Relaxed structures from a DFT study of CH3CH2CH2 adsorbed on Mo/Si-terminated tetragonal MoSi2(110)

They can include metastable forms and reference structures, such as a clean host or a free molecule. Learned potentials proposed many of the starting structures, and made any amorphous part.

A slab (C3H7Mo28Si56), relaxed in rev-vdW-DF2 with the first 42 atoms held:
94
Lattice="12.0174 0 0 -6.0044 10.4182 0 0 0 25" pbc="T T F"
Si 10.746 0.245 6
Mo 8.155 0.744 6
Si 5.564 1.243 6
Si 3.021 1.733 6
Mo 0.43 2.232 6
Si 9.857 2.732 6
Si 7.314 3.222 6
Mo 4.723 3.721 6
Si 2.132 4.22 6
Si -0.411 4.71 6
Mo -3.002 5.209 6
Si 6.424 5.708 6
Si 3.881 6.198 6
Mo 1.29 6.697 6
Si -1.301 7.197 6
Si -3.844 7.686 6
Mo 5.583 8.186 6
Si 2.992 8.685 6
Si 0.449 9.175 6
Mo -2.142 9.674 6
Si -4.733 10.173 6
Mo 0 0 8.274
Si 9.426 0.499 8.274
Si 6.884 0.989 8.274
Mo 4.293 1.488 8.274
Si 1.702 1.988 8.274
Si -0.841 2.477 8.274
Mo 8.585 2.977 8.274
Si 5.994 3.476 8.274
Si 3.451 3.966 8.274
Mo 0.86 4.465 8.274
Si -1.731 4.964 8.274
Si 7.744 5.454 8.274
Mo 5.153 5.953 8.274
Si 2.562 6.452 8.274
Si 0.019 6.942 8.274
Mo -2.572 7.441 8.274
Si 6.854 7.941 8.274
Si 4.312 8.431 8.274
Mo 1.721 8.93 8.274
Si -0.871 9.429 8.274
Si -3.413 9.919 8.274
Mo 8.161 0.744 10.542
Si 5.553 1.247 10.543
Mo 0.427 2.234 10.521
Mo 4.716 3.724 10.509
Mo 9.011 5.203 10.52
Mo 1.288 6.699 10.522
Mo 5.589 8.181 10.506
Mo -2.139 9.678 10.517
Si 10.748 0.238 10.573
Si 3.013 1.738 10.566
Si 9.857 2.725 10.578
Si 7.309 3.228 10.563
Si 2.126 4.221 10.57
Si -0.416 4.71 10.569
Si 6.426 5.707 10.567
Si 3.876 6.201 10.568
Si -1.299 7.196 10.567
Si -3.84 7.687 10.566
Si 2.988 8.686 10.578
Si 0.448 9.173 10.584
Si -4.726 10.172 10.564
Si 6.826 1.033 12.723
Mo 4.288 1.503 12.713
Mo 8.571 2.994 12.735
Mo 0.849 4.467 12.723
Mo 5.154 5.957 12.717
Mo -2.566 7.445 12.717
Mo -5.99 10.405 12.706
Si 1.671 1.986 12.829
Si -0.819 2.456 12.832
Si 5.957 3.5 12.813
Si 3.468 3.974 12.816
Si -1.761 4.976 12.822
Si 7.772 5.482 12.826
Si 2.539 6.452 12.837
Si 0.051 6.952 12.824
Si 6.845 7.934 12.812
Si 4.363 8.431 12.769
Mo 1.734 8.914 12.76
Si -3.378 9.927 12.834
Si -0.894 9.433 12.857
Si 9.441 0.534 13.015
H 8.261 2.91 14.818
H 2.164 9.384 14.761
C 2.819 10.334 14.781
H 3.747 9.95 15.243
H 7.029 0.934 15.475
C 8.105 0.9 15.717
C 8.661 2.321 15.697
H 9.758 2.358 15.69
H 8.299 2.912 16.553
H 8.168 0.509 16.748

A slab (C3H7Mo28Si56), relaxed in rev-vdW-DF2 with the first 42 atoms held:
94
Lattice="12.0174 0 0 -6.0044 10.4182 0 0 0 25" pbc="T T F"
Si 10.746 0.245 6
Mo 8.155 0.744 6
Si 5.564 1.243 6
Si 3.021 1.733 6
Mo 0.43 2.232 6
Si 9.857 2.732 6
Si 7.314 3.222 6
Mo 4.723 3.721 6
Si 2.132 4.22 6
Si -0.411 4.71 6
Mo -3.002 5.209 6
Si 6.424 5.708 6
Si 3.881 6.198 6
Mo 1.29 6.697 6
Si -1.301 7.197 6
Si -3.844 7.686 6
Mo 5.583 8.186 6
Si 2.992 8.685 6
Si 0.449 9.175 6
Mo -2.142 9.674 6
Si -4.733 10.173 6
Mo 0 0 8.274
Si 9.426 0.499 8.274
Si 6.884 0.989 8.274
Mo 4.293 1.488 8.274
Si 1.702 1.988 8.274
Si -0.841 2.477 8.274
Mo 8.585 2.977 8.274
Si 5.994 3.476 8.274
Si 3.451 3.966 8.274
Mo 0.86 4.465 8.274
Si -1.731 4.964 8.274
Si 7.744 5.454 8.274
Mo 5.153 5.953 8.274
Si 2.562 6.452 8.274
Si 0.019 6.942 8.274
Mo -2.572 7.441 8.274
Si 6.854 7.941 8.274
Si 4.312 8.431 8.274
Mo 1.721 8.93 8.274
Si -0.871 9.429 8.274
Si -3.413 9.919 8.274
Mo 8.158 0.74 10.51
Mo 0.436 2.229 10.513
Mo 4.721 3.721 10.519
Mo -2.986 5.211 10.509
Mo 1.292 6.697 10.514
Mo 5.582 8.189 10.518
Mo -2.14 9.67 10.521
Si 10.746 0.246 10.572
Si 5.569 1.249 10.56
Si 3.023 1.735 10.565
Si 9.856 2.729 10.561
Si 7.322 3.236 10.577
Si 2.129 4.22 10.573
Si -0.418 4.709 10.569
Si 6.433 5.707 10.602
Si 3.877 6.2 10.56
Si -1.3 7.195 10.568
Si -3.841 7.67 10.582
Si 2.993 8.684 10.569
Si 0.447 9.174 10.569
Si -4.73 10.168 10.566
Mo 4.302 1.495 12.716
Mo 8.587 2.956 12.716
Mo 0.842 4.459 12.726
Mo 5.111 5.959 12.717
Mo 1.718 8.933 12.721
Mo -5.996 10.414 12.724
Si 9.4 0.501 12.821
Si 6.897 0.987 12.804
Si 1.682 1.994 12.817
Si -0.824 2.464 12.799
Si 6.005 3.523 12.804
Si 3.465 3.958 12.822
Si -1.812 4.962 12.814
Si 2.529 6.449 12.823
Si 0.047 6.941 12.81
Mo -2.569 7.461 12.751
Si 6.829 7.888 12.798
Si 4.331 8.443 12.819
Si -0.889 9.449 12.815
Si -3.393 9.949 12.803
Si 7.74 5.449 13.345
H -2.719 7.959 14.748
C 7.624 5.459 15.291
H 8.351 4.703 15.641
H 6.623 5.079 15.563
H -1.949 6.612 15.719
C -2.743 7.371 15.715
H 7.12 7.529 15.711
C 7.892 6.789 15.991
H -2.47 8.161 16.433
H 7.788 6.646 17.082

A slab (C3H7Mo28Si56), relaxed in rev-vdW-DF2 with the first 42 atoms held:
94
Lattice="12.0174 0 0 -6.0044 10.4182 0 0 0 25" pbc="T T F"
Si 10.746 0.245 6
Mo 8.155 0.744 6
Si 5.564 1.243 6
Si 3.021 1.733 6
Mo 0.43 2.232 6
Si 9.857 2.732 6
Si 7.314 3.222 6
Mo 4.723 3.721 6
Si 2.132 4.22 6
Si -0.411 4.71 6
Mo -3.002 5.209 6
Si 6.424 5.708 6
Si 3.881 6.198 6
Mo 1.29 6.697 6
Si -1.301 7.197 6
Si -3.844 7.686 6
Mo 5.583 8.186 6
Si 2.992 8.685 6
Si 0.449 9.175 6
Mo -2.142 9.674 6
Si -4.733 10.173 6
Mo 0 0 8.274
Si 9.426 0.499 8.274
Si 6.884 0.989 8.274
Mo 4.293 1.488 8.274
Si 1.702 1.988 8.274
Si -0.841 2.477 8.274
Mo 8.585 2.977 8.274
Si 5.994 3.476 8.274
Si 3.451 3.966 8.274
Mo 0.86 4.465 8.274
Si -1.731 4.964 8.274
Si 7.744 5.454 8.274
Mo 5.153 5.953 8.274
Si 2.562 6.452 8.274
Si 0.019 6.942 8.274
Mo -2.572 7.441 8.274
Si 6.854 7.941 8.274
Si 4.312 8.431 8.274
Mo 1.721 8.93 8.274
Si -0.871 9.429 8.274
Si -3.413 9.919 8.274
Mo 8.153 0.742 10.519
Mo 0.427 2.234 10.509
Mo 4.709 3.729 10.511
Mo -2.998 5.21 10.517
Mo 1.284 6.701 10.517
Mo 5.577 8.182 10.523
Mo -2.147 9.669 10.508
Si 10.743 0.248 10.567
Si 5.558 1.258 10.576
Si 3.021 1.73 10.563
Si 9.859 2.73 10.56
Si 7.303 3.224 10.602
Si 2.137 4.22 10.568
Si -0.41 4.709 10.572
Si 6.417 5.693 10.577
Si 3.88 6.198 10.571
Si -1.303 7.197 10.566
Si -3.849 7.682 10.565
Si 2.991 8.685 10.574
Si 0.445 9.18 10.564
Si -4.731 10.175 10.566
Mo 0.002 0.004 12.716
Mo 4.281 1.464 12.719
Mo 8.623 2.973 12.717
Mo 0.878 4.465 12.723
Mo 5.151 5.974 12.75
Mo -2.581 7.437 12.72
Mo 1.711 8.94 12.725
Si 9.402 0.49 12.818
Si 6.889 1.046 12.801
Si 1.679 1.991 12.804
Si -0.811 2.484 12.817
Si 3.524 3.924 12.817
Si -1.742 4.974 12.819
Si 7.744 5.409 12.79
Si 2.534 6.47 12.803
Si 0.04 6.939 12.819
Si 6.842 7.959 12.809
Si 4.337 8.445 12.824
Si -0.891 9.413 12.802
Si -3.391 9.913 12.813
Si 5.992 3.462 13.338
H 4.613 5.985 14.736
C 6.185 3.47 15.275
H 7.205 3.838 15.5
H 6.147 2.418 15.609
H 6.219 6.186 15.609
C 5.198 5.79 15.687
H 4.145 3.914 15.867
C 5.163 4.308 16.042
H 4.643 6.413 16.406
H 5.351 4.205 17.126

A slab (C3H7Mo28Si56), relaxed in rev-vdW-DF2 with the first 42 atoms held:
94
Lattice="12.0174 0 0 -6.0044 10.4182 0 0 0 25" pbc="T T F"
Si 10.746 0.245 6
Mo 8.155 0.744 6
Si 5.564 1.243 6
Si 3.021 1.733 6
Mo 0.43 2.232 6
Si 9.857 2.732 6
Si 7.314 3.222 6
Mo 4.723 3.721 6
Si 2.132 4.22 6
Si -0.411 4.71 6
Mo -3.002 5.209 6
Si 6.424 5.708 6
Si 3.881 6.198 6
Mo 1.29 6.697 6
Si -1.301 7.197 6
Si -3.844 7.686 6
Mo 5.583 8.186 6
Si 2.992 8.685 6
Si 0.449 9.175 6
Mo -2.142 9.674 6
Si -4.733 10.173 6
Mo 0 0 8.274
Si 9.426 0.499 8.274
Si 6.884 0.989 8.274
Mo 4.293 1.488 8.274
Si 1.702 1.988 8.274
Si -0.841 2.477 8.274
Mo 8.585 2.977 8.274
Si 5.994 3.476 8.274
Si 3.451 3.966 8.274
Mo 0.86 4.465 8.274
Si -1.731 4.964 8.274
Si 7.744 5.454 8.274
Mo 5.153 5.953 8.274
Si 2.562 6.452 8.274
Si 0.019 6.942 8.274
Mo -2.572 7.441 8.274
Si 6.854 7.941 8.274
Si 4.312 8.431 8.274
Mo 1.721 8.93 8.274
Si -0.871 9.429 8.274
Si -3.413 9.919 8.274
Mo 8.156 0.746 10.515
Mo 0.433 2.243 10.527
Mo 4.725 3.72 10.517
Mo 9.014 5.209 10.52
Mo 1.287 6.686 10.528
Mo 5.582 8.183 10.517
Mo -2.142 9.675 10.515
Si 10.745 0.242 10.564
Si 5.564 1.244 10.569
Si 3.02 1.733 10.568
Si 9.855 2.731 10.566
Si 7.313 3.221 10.573
Si 2.13 4.219 10.584
Si -0.412 4.709 10.585
Si 6.425 5.708 10.573
Si 3.882 6.198 10.567
Si -1.301 7.197 10.566
Si -3.844 7.686 10.571
Si 2.993 8.686 10.565
Si 0.448 9.178 10.564
Si -4.732 10.17 10.564
Mo 4.29 1.49 12.719
Mo 8.588 2.971 12.721
Mo 5.15 5.956 12.721
Mo -2.566 7.441 12.72
Mo 1.719 8.932 12.71
Mo -6.003 10.417 12.71
Si 9.406 0.5 12.824
Si 6.904 0.994 12.82
Si 1.677 1.967 12.83
Si -0.827 2.45 12.813
Si 5.965 3.482 12.845
Si 3.482 3.965 12.804
Mo 0.865 4.469 12.841
Si -1.761 4.966 12.815
Si 7.773 5.447 12.844
Si 2.542 6.477 12.823
Si 0.045 6.972 12.82
Si 6.834 7.938 12.824
Si 4.331 8.428 12.826
Si -0.891 9.431 12.825
Si -3.394 9.918 12.825
C 0.89 4.541 15.108
H 0.431 3.594 15.442
H 0.191 5.338 15.421
H 2.942 3.958 15.532
H 2.671 5.698 15.571
C 2.213 4.728 15.852
C 2.06 4.667 17.374
H 1.649 3.695 17.687
H 1.372 5.449 17.729
H 3.026 4.807 17.883

A slab (C3H7Mo28Si56), relaxed in rev-vdW-DF2 with the first 42 atoms held:
94
Lattice="12.0174 0 0 -6.0044 10.4182 0 0 0 25" pbc="T T F"
Si 10.746 0.245 6
Mo 8.155 0.744 6
Si 5.564 1.243 6
Si 3.021 1.733 6
Mo 0.43 2.232 6
Si 9.857 2.732 6
Si 7.314 3.222 6
Mo 4.723 3.721 6
Si 2.132 4.22 6
Si -0.411 4.71 6
Mo -3.002 5.209 6
Si 6.424 5.708 6
Si 3.881 6.198 6
Mo 1.29 6.697 6
Si -1.301 7.197 6
Si -3.844 7.686 6
Mo 5.583 8.186 6
Si 2.992 8.685 6
Si 0.449 9.175 6
Mo -2.142 9.674 6
Si -4.733 10.173 6
Mo 0 0 8.274
Si 9.426 0.499 8.274
Si 6.884 0.989 8.274
Mo 4.293 1.488 8.274
Si 1.702 1.988 8.274
Si -0.841 2.477 8.274
Mo 8.585 2.977 8.274
Si 5.994 3.476 8.274
Si 3.451 3.966 8.274
Mo 0.86 4.465 8.274
Si -1.731 4.964 8.274
Si 7.744 5.454 8.274
Mo 5.153 5.953 8.274
Si 2.562 6.452 8.274
Si 0.019 6.942 8.274
Mo -2.572 7.441 8.274
Si 6.854 7.941 8.274
Si 4.312 8.431 8.274
Mo 1.721 8.93 8.274
Si -0.871 9.429 8.274
Si -3.413 9.919 8.274
Mo 8.158 0.744 10.519
Mo 0.429 2.234 10.52
Mo 4.715 3.725 10.506
Mo 9.014 5.207 10.543
Mo 1.298 6.7 10.508
Mo 5.585 8.182 10.527
Mo -2.139 9.676 10.508
Si 10.747 0.245 10.572
Si 5.566 1.242 10.565
Si 3.017 1.731 10.563
Si 9.857 2.731 10.588
Si 7.323 3.22 10.573
Si 2.135 4.221 10.565
Si -0.409 4.71 10.558
Si 6.429 5.702 10.58
Si 3.876 6.203 10.561
Si -1.297 7.203 10.56
Si -3.84 7.68 10.577
Si 2.998 8.687 10.568
Si 0.448 9.175 10.568
Si -4.732 10.172 10.568
Mo 4.286 1.491 12.713
Si 5.953 3.468 12.739
Mo 0.864 4.474 12.711
Mo 5.146 5.946 12.723
Mo -2.552 7.457 12.719
Mo 1.726 8.935 12.715
Mo -6.001 10.414 12.728
Si 9.402 0.514 12.825
Si 6.901 0.987 12.826
Si 1.663 1.998 12.826
Mo 8.566 2.957 12.766
Si 3.465 3.954 12.817
Si -1.687 5.021 12.782
Si 2.538 6.455 12.826
Si 0.059 6.952 12.807
Si 6.857 7.937 12.826
Si 4.339 8.429 12.825
Si -0.888 9.447 12.814
Si -3.383 9.921 12.81
Si -0.818 2.48 12.851
Si 7.73 5.49 13.062
H 8.534 3.631 14.768
C 7.983 4.644 14.823
H 5.188 5.752 14.903
H 8.744 5.258 15.338
H 6.168 3.56 15.36
C 6.752 4.428 15.715
C 5.828 5.634 15.821
H 6.368 6.58 15.968
H 5.096 5.512 16.634
H 7.101 4.151 16.726
